Relaxed surfaces of HfNbC2 (C2/m)

Miller indices refer to the conventional cell with roughly a = 10.7 Å, b = 3.2 Å, c = 5.6 Å, beta = 100.0°. A slab's termination, or an adsorbate's site, needn't be the most stable one. Unless it was free, the lattice is the bulk crystal's, which may come from another functional.

A (31-1) slab with C added as an adsorbate (17 C, 8 Hf and 8 Nb atoms), relaxed in RPBE with the first 16 atoms held:
33
Lattice="6.4861 0 0 -3.2352 6.4809 0 0 0 21.931" pbc="T T F"
C 0.008 3.245 6.239
C -3.175 6.477 6.237
C 3.197 0.008 6.273
Hf 4.87 1.631 6.335
C 3.246 3.237 6.269
Hf 1.623 4.852 6.324
Nb 1.644 1.615 6.435
Nb -1.621 4.877 6.454
C 1.657 1.621 8.516
C 4.831 1.62 8.54
C -1.617 4.863 8.532
C 1.627 4.864 8.527
Nb 3.271 0.002 8.627
Hf 6.475 0.007 8.6
Hf -0.011 3.234 8.606
Nb 3.249 3.248 8.601
Hf 1.643 1.621 10.746
Hf 1.646 4.834 10.814
Nb -1.639 4.868 10.792
C 0.019 0.013 10.914
Nb 4.872 1.604 10.851
C -0.029 3.231 10.898
C 3.274 3.222 10.902
C 0.023 6.476 10.885
Nb -0.148 3.325 13.009
Nb 0.15 6.383 12.994
C 4.87 1.619 13.116
Hf 3.248 3.242 13.114
Hf -3.219 6.472 13.129
C -1.604 4.806 13.17
C 1.617 4.912 13.199
C 2.084 1.166 14.147
C 1.163 2.067 14.165

A (31-1) slab with C added as an adsorbate (17 C, 8 Hf and 8 Nb atoms), relaxed in RPBE with the first 16 atoms held:
33
Lattice="6.4861 0 0 -3.2352 6.4809 0 0 0 21.931" pbc="T T F"
C 0.008 3.245 6.239
C -3.175 6.477 6.237
C 3.197 0.008 6.273
Hf 4.87 1.631 6.335
C 3.246 3.237 6.269
Hf 1.623 4.852 6.324
Nb 1.644 1.615 6.435
Nb -1.621 4.877 6.454
C 1.657 1.621 8.516
C 4.831 1.62 8.54
C -1.617 4.863 8.532
C 1.627 4.864 8.527
Nb 3.271 0.002 8.627
Hf 6.475 0.007 8.6
Hf -0.011 3.234 8.606
Nb 3.249 3.248 8.601
Hf 1.644 1.629 10.824
Nb -1.638 4.853 10.783
Hf 1.637 4.853 10.832
Nb 4.879 1.619 10.881
C -0.014 3.247 10.894
C 3.279 3.242 10.889
C -3.226 6.47 10.897
C 0.004 6.469 10.896
C 4.857 1.6 13.015
Nb 0.059 3.285 13.032
Nb -0.066 6.402 12.971
Hf 0.028 0 13.142
Hf 3.251 3.259 13.111
C 1.662 1.604 13.169
C 1.578 4.831 13.189
C -1.559 4.877 13.164
C 5.145 1.759 14.319

A (31-1) slab (16 C, 8 Hf and 8 Nb atoms), relaxed in RPBE with the first 16 atoms held:
32
Lattice="6.4861 0 0 -3.2352 6.4809 0 0 0 21.931" pbc="T T F"
C 0.008 3.245 6.239
C -3.175 6.477 6.237
C 3.197 0.008 6.273
Hf 4.87 1.631 6.335
C 3.246 3.237 6.269
Hf 1.623 4.852 6.324
Nb 1.644 1.615 6.435
Nb -1.621 4.877 6.454
C 1.657 1.621 8.516
C 4.831 1.62 8.54
C -1.617 4.863 8.532
C 1.627 4.864 8.527
Nb 3.271 0.002 8.627
Hf 6.475 0.007 8.6
Hf -0.011 3.234 8.606
Nb 3.249 3.248 8.601
Hf 1.637 1.625 10.826
Nb 4.864 1.613 10.832
Nb -1.643 4.858 10.808
Hf 1.638 4.853 10.832
C -0.029 3.238 10.916
C 3.281 3.24 10.894
C 0.01 6.478 10.902
C 3.251 6.476 10.907
Nb -0.019 3.246 12.998
Nb 0.011 6.463 12.979
Hf 0.003 0.008 13.109
Hf 3.241 3.229 13.098
C 1.62 1.614 13.195
C 4.868 1.623 13.165
C -1.57 4.851 13.159
C 1.567 4.863 13.197

A (31-1) slab with O added as an adsorbate (16 C, 8 Hf, 8 Nb and 1 O atoms), relaxed in RPBE with the first 16 atoms held:
33
Lattice="6.4861 0 0 -3.2352 6.4809 0 0 0 21.931" pbc="T T F"
C 0.008 3.245 6.239
C -3.175 6.477 6.237
C 3.197 0.008 6.273
Hf 4.87 1.631 6.335
C 3.246 3.237 6.269
Hf 1.623 4.852 6.324
Nb 1.644 1.615 6.435
Nb -1.621 4.877 6.454
C 1.657 1.621 8.516
C 4.831 1.62 8.54
C -1.617 4.863 8.532
C 1.627 4.864 8.527
Nb 3.271 0.002 8.627
Hf 6.475 0.007 8.6
Hf -0.011 3.234 8.606
Nb 3.249 3.248 8.601
Hf 1.638 1.622 10.819
Nb 4.868 1.617 10.821
Nb -1.652 4.854 10.822
Hf 1.653 4.85 10.849
C -0.023 3.239 10.895
C 3.279 3.232 10.889
C 0.016 6.475 10.882
C 3.247 6.477 10.898
Nb 3.2 0.01 12.955
Nb -0.064 3.213 12.972
Hf 0.005 0.014 13.14
Hf 3.242 3.216 13.139
C -1.513 4.852 13.074
C 1.609 1.613 13.197
C 4.856 1.622 13.177
C 1.51 4.865 13.306
O 2.444 4.852 14.395

A (31-1) slab with O added as an adsorbate (16 C, 8 Hf, 8 Nb and 1 O atoms), relaxed in RPBE with the first 16 atoms held:
33
Lattice="6.4861 0 0 -3.2352 6.4809 0 0 0 21.931" pbc="T T F"
C 0.008 3.245 6.239
C -3.175 6.477 6.237
C 3.197 0.008 6.273
Hf 4.87 1.631 6.335
C 3.246 3.237 6.269
Hf 1.623 4.852 6.324
Nb 1.644 1.615 6.435
Nb -1.621 4.877 6.454
C 1.657 1.621 8.516
C 4.831 1.62 8.54
C -1.617 4.863 8.532
C 1.627 4.864 8.527
Nb 3.271 0.002 8.627
Hf 6.475 0.007 8.6
Hf -0.011 3.234 8.606
Nb 3.249 3.248 8.601
Hf 1.633 1.64 10.838
Nb 4.861 1.624 10.824
Hf 1.629 4.839 10.831
Nb -1.641 4.852 10.795
C -0.043 3.235 10.908
C 3.282 3.233 10.887
C 0.01 6.479 10.875
C 3.25 6.48 10.894
Nb 0.043 6.43 12.945
Nb -0.073 3.253 13.035
Hf 3.246 3.223 13.129
C -1.568 4.793 13.143
C 1.569 4.924 13.138
Hf 3.214 6.433 13.075
C 4.879 1.616 13.177
C 1.663 1.512 13.321
O 1.544 2.458 14.362

A (31-1) slab with O added as an adsorbate (16 C, 8 Hf, 8 Nb and 1 O atoms), relaxed in RPBE with the first 16 atoms held:
33
Lattice="6.4861 0 0 -3.2352 6.4809 0 0 0 21.931" pbc="T T F"
C 0.008 3.245 6.239
C -3.175 6.477 6.237
C 3.197 0.008 6.273
Hf 4.87 1.631 6.335
C 3.246 3.237 6.269
Hf 1.623 4.852 6.324
Nb 1.644 1.615 6.435
Nb -1.621 4.877 6.454
C 1.657 1.621 8.516
C 4.831 1.62 8.54
C -1.617 4.863 8.532
C 1.627 4.864 8.527
Nb 3.271 0.002 8.627
Hf 6.475 0.007 8.6
Hf -0.011 3.234 8.606
Nb 3.249 3.248 8.601
C -0.054 3.242 10.841
Nb -1.609 4.838 10.82
C 0.001 0.003 10.896
C 3.246 0.007 10.889
Hf 1.61 1.648 10.867
Nb 4.886 1.656 10.863
C 3.279 3.239 10.899
Hf 1.615 4.834 10.862
Nb 0.002 6.476 12.99
Hf 0 0.002 13.125
C 4.852 1.6 13.141
Hf 3.268 3.234 13.121
C 1.672 1.573 13.209
C -1.573 4.874 13.156
C 1.598 4.894 13.216
Nb 0.016 3.266 13.594
O -0.011 3.226 15.324
